Relaxed crystal structures

LaPdIn4 (Cmcm), relaxed in r2SCAN:
{"group": "Cmcm", "cell": {"a": 4.592, "b": 17.079, "c": 7.383}, "sites": [["La", "4c", 0, 0.381, 0.25], ["Pd", "4c", 0, 0.7251, 0.25], ["In", "4a", 0, 0, 0], ["In", "4c", 0, 0.5699, 0.25], ["In", "8f", 0, 0.1843, 0.05]]}

LaPd2Bi2 (P4/nmm), relaxed in r2SCAN:
{"group": "P4/nmm", "origin": 2, "cell": {"a": 4.81, "c": 10.765}, "sites": [["La", "2c", 0.25, 0.25, 0.2306], ["Pd", "2a", 0.75, 0.25, 0], ["Pd", "2c", 0.25, 0.25, 0.6272], ["Bi", "2b", 0.75, 0.25, 0.5], ["Bi", "2c", 0.25, 0.25, 0.8737]]}

LaY4Pd3 (P4/mmm), relaxed in r2SCAN:
{"group": "P4/mmm", "cell": {"a": 3.517, "c": 16.179}, "sites": [["La", "1a", 0, 0, 0], ["Y", "2h", 0.5, 0.5, 0.1796], ["Pd", "2g", 0, 0, 0.282], ["Y", "2h", 0.5, 0.5, 0.3921], ["Pd", "1b", 0, 0, 0.5]]}

LaY2PdAg2 (P4/mmm), relaxed in r2SCAN:
{"group": "P4/mmm", "cell": {"a": 3.604, "c": 11.134}, "sites": [["La", "1a", 0, 0, 0], ["Ag", "2h", 0.5, 0.5, 0.1922], ["Y", "2g", 0, 0, 0.348], ["Pd", "1d", 0.5, 0.5, 0.5]]}

LaY2PdAg2 (P4/mmm), relaxed in PBEsol:
{"group": "P4/mmm", "cell": {"a": 3.553, "c": 11.019}, "sites": [["La", "1a", 0, 0, 0], ["Ag", "2h", 0.5, 0.5, 0.1911], ["Y", "2g", 0, 0, 0.3478], ["Pd", "1d", 0.5, 0.5, 0.5]]}

La2Y4PdAg2 (I4/mmm), no spin, relaxed in r2SCAN:
{"group": "I4/mmm", "cell": {"a": 3.597, "c": 38.005}, "sites": [["Pd", "2a", 0, 0, 0], ["Y", "4e", 0, 0, 0.4554], ["Ag", "4e", 0, 0, 0.0932], ["Y", "4e", 0, 0, 0.3598], ["La", "4e", 0, 0, 0.2138]]}

LaLu5Pd4 (P4/mmm), relaxed in r2SCAN:
{"group": "P4/mmm", "cell": {"a": 3.435, "c": 19.164}, "sites": [["La", "1a", 0, 0, 0], ["Lu", "2h", 0.5, 0.5, 0.1477], ["Pd", "2g", 0, 0, 0.2319], ["Lu", "2h", 0.5, 0.5, 0.3223], ["Pd", "2g", 0, 0, 0.4107], ["Lu", "1d", 0.5, 0.5, 0.5]]}

La3Y4Pd2Ag3 (P4/mmm), no spin, relaxed in r2SCAN:
{"group": "P4/mmm", "cell": {"a": 3.6, "c": 23.757}, "sites": [["Ag", "1a", 0, 0, 0], ["Y", "2h", 0.5, 0.5, 0.0775], ["Pd", "2g", 0, 0, 0.1484], ["Y", "2h", 0.5, 0.5, 0.2195], ["Ag", "2g", 0, 0, 0.2933], ["La", "2h", 0.5, 0.5, 0.3821], ["La", "1b", 0, 0, 0.5]]}

La3Y4Pd2Ag3 (P4/mmm), relaxed in r2SCAN:
{"group": "P4/mmm", "cell": {"a": 3.6, "c": 23.758}, "sites": [["Ag", "1a", 0, 0, 0], ["Y", "2h", 0.5, 0.5, 0.0775], ["Pd", "2g", 0, 0, 0.1484], ["Y", "2h", 0.5, 0.5, 0.2195], ["Ag", "2g", 0, 0, 0.2933], ["La", "2h", 0.5, 0.5, 0.382], ["La", "1b", 0, 0, 0.5]]}

La3Lu4Pd2Ag3 (P4/mmm), relaxed in r2SCAN:
{"group": "P4/mmm", "cell": {"a": 3.53, "c": 23.508}, "sites": [["Ag", "1a", 0, 0, 0], ["Lu", "2h", 0.5, 0.5, 0.0763], ["Pd", "2g", 0, 0, 0.1463], ["Lu", "2h", 0.5, 0.5, 0.2163], ["Ag", "2g", 0, 0, 0.2879], ["La", "2h", 0.5, 0.5, 0.3813], ["La", "1b", 0, 0, 0.5]]}

La2Lu3Pd2Ag2 (I4/mmm), relaxed in r2SCAN:
{"group": "I4/mmm", "cell": {"a": 3.493, "c": 35.346}, "sites": [["Lu", "2a", 0, 0, 0], ["Pd", "4e", 0, 0, 0.4526], ["Lu", "4e", 0, 0, 0.0942], ["Ag", "4e", 0, 0, 0.3572], ["La", "4e", 0, 0, 0.2057]]}

La2Lu4Pd2Ag3 (I4/mmm), relaxed in r2SCAN:
{"group": "I4/mmm", "cell": {"a": 3.501, "c": 42.336}, "sites": [["Ag", "2a", 0, 0, 0], ["Lu", "4e", 0, 0, 0.4572], ["Pd", "4e", 0, 0, 0.0823], ["Lu", "4e", 0, 0, 0.3789], ["Ag", "4e", 0, 0, 0.1615], ["La", "4e", 0, 0, 0.2864]]}

La2Lu3Pd2Ag2 (I4/mmm), relaxed in PBEsol:
{"group": "I4/mmm", "cell": {"a": 3.459, "c": 34.619}, "sites": [["Lu", "2a", 0, 0, 0], ["Pd", "4e", 0, 0, 0.4519], ["Lu", "4e", 0, 0, 0.0955], ["Ag", "4e", 0, 0, 0.3551], ["La", "4e", 0, 0, 0.2076]]}

La2Lu3Pd2Ag2 (I4mm), relaxed in r2SCAN:
{"group": "I4mm", "cell": {"a": 3.533, "c": 34.587}, "sites": [["Lu", "2a", 0, 0, 0], ["Pd", "2a", 0, 0, 0.5459], ["Lu", "2a", 0, 0, 0.0936], ["Pd", "2a", 0, 0, 0.6409], ["Lu", "2a", 0, 0, 0.1884], ["Ag", "2a", 0, 0, 0.7366], ["La", "2a", 0, 0, 0.3001], ["Ag", "2a", 0, 0, 0.8617], ["La", "2a", 0, 0, 0.4231]]}

La2Lu3Pd2Ag2 (Cmmm), relaxed in r2SCAN:
{"group": "Cmmm", "cell": {"a": 3.976, "b": 31.055, "c": 3.685}, "sites": [["Lu", "2a", 0, 0, 0], ["Ag", "4j", 0, 0.4505, 0.5], ["La", "4i", 0, 0.1126, 0], ["Lu", "4j", 0, 0.2996, 0.5], ["Pd", "4i", 0, 0.2167, 0]]}
